Relaxed surfaces of NaSr2O5 (C2/c)

Miller indices refer to the conventional cell with roughly a = 36.0 Å, b = 3.7 Å, c = 7.4 Å, beta = 112.1°. A slab's termination, or an adsorbate's site, needn't be the most stable one. Unless it was free, the lattice is the bulk crystal's, which may come from another functional.

A (100) slab (4 Na, 20 O and 8 Sr atoms), relaxed in r2SCAN:
32
Lattice="3.6639 0 0 0 7.4447 0 0 0 29.9707" pbc="T T F"
Na 2.819 0.67 7.692
Na 0.845 4.392 7.692
O 2.568 2.925 7.997
O 1.096 6.647 7.997
O 0.788 0.126 9.15
O 2.876 3.848 9.15
Sr 1.098 2.452 10.193
Sr 2.565 6.175 10.193
O 2.963 1.043 11.296
O 0.701 4.765 11.296
O 2.502 2.067 12.282
O 1.162 5.789 12.282
Sr 0.693 0.656 13.384
Sr 2.971 4.378 13.384
O 1.157 2.974 14.486
O 2.507 6.697 14.486
O 2.989 0.256 15.484
O 0.675 3.979 15.484
Sr 2.525 2.575 16.587
Sr 1.139 6.297 16.587
O 0.67 1.164 17.689
O 2.994 4.886 17.689
O 1.131 2.188 18.675
O 2.533 5.91 18.675
Sr 2.93 0.778 19.778
Sr 0.733 4.501 19.778
O 2.62 3.105 20.821
O 1.044 6.827 20.821
O 0.736 0.305 21.973
O 2.928 4.028 21.973
Na 0.987 2.56 22.279
Na 2.677 6.283 22.279

A (40-1) slab (8 Na, 40 O and 16 Sr atoms), relaxed in r2SCAN:
64
Lattice="3.6639 0 0 1.832 18.3633 0 0 0 27.8246" pbc="T T F"
O 2.895 11.763 7.58
Na 4.686 10.257 7.731
O 2.415 15.445 8.044
O 1.004 0.721 8.264
O 0.852 4.222 8.382
O 1.079 7.948 8.567
Sr 4.768 13.314 8.576
Sr 4.259 17.039 8.854
O 2.783 11.276 9.009
Sr 2.816 2.338 9.084
Sr 2.695 5.912 9.239
O 2.948 14.925 9.349
O 0.607 0.319 9.655
Na 2.816 8.992 9.795
O 0.98 4.048 9.865
O 0.897 7.504 9.999
O 4.467 13.375 11.069
Na 2.8 11.837 11.189
O 4.806 16.981 11.35
O 2.418 2.332 11.618
O 2.963 6.023 11.813
Sr 2.579 14.934 11.895
O 2.712 9.655 11.975
Sr 1.113 0.221 12.169
Sr 0.609 3.932 12.366
O 4.768 12.811 12.424
Sr 1.099 7.624 12.524
O 4.361 16.522 12.701
O 2.96 1.825 12.916
O 2.425 5.538 13.12
Na 4.638 10.645 13.244
O 2.888 9.175 13.386
O 2.888 14.956 14.439
Na 4.638 13.486 14.581
O 0.593 0.229 14.704
O 1.128 3.942 14.908
O 4.361 7.609 15.124
Sr 4.763 16.507 15.3
O 4.768 11.321 15.4
Sr 2.441 1.836 15.459
Sr 2.945 5.547 15.656
O 2.712 14.476 15.849
Sr 2.579 9.197 15.929
O 2.963 18.109 16.012
O 0.586 3.436 16.206
O 1.142 7.151 16.475
Na 2.8 12.294 16.635
O 4.467 10.756 16.756
O 4.561 16.627 17.826
O 2.812 1.72 17.959
Na 2.816 15.139 18.03
O 2.439 5.449 18.17
O 2.948 9.206 18.475
Sr 2.695 18.219 18.586
Sr 0.984 3.43 18.741
O 2.783 12.855 18.815
Sr 4.259 7.092 18.97
Sr 1.104 10.817 19.249
O 4.743 16.184 19.258
O 2.684 1.546 19.443
O 2.836 5.047 19.561
O 2.415 8.686 19.781
Na 4.686 13.874 20.093
O 2.895 12.368 20.245
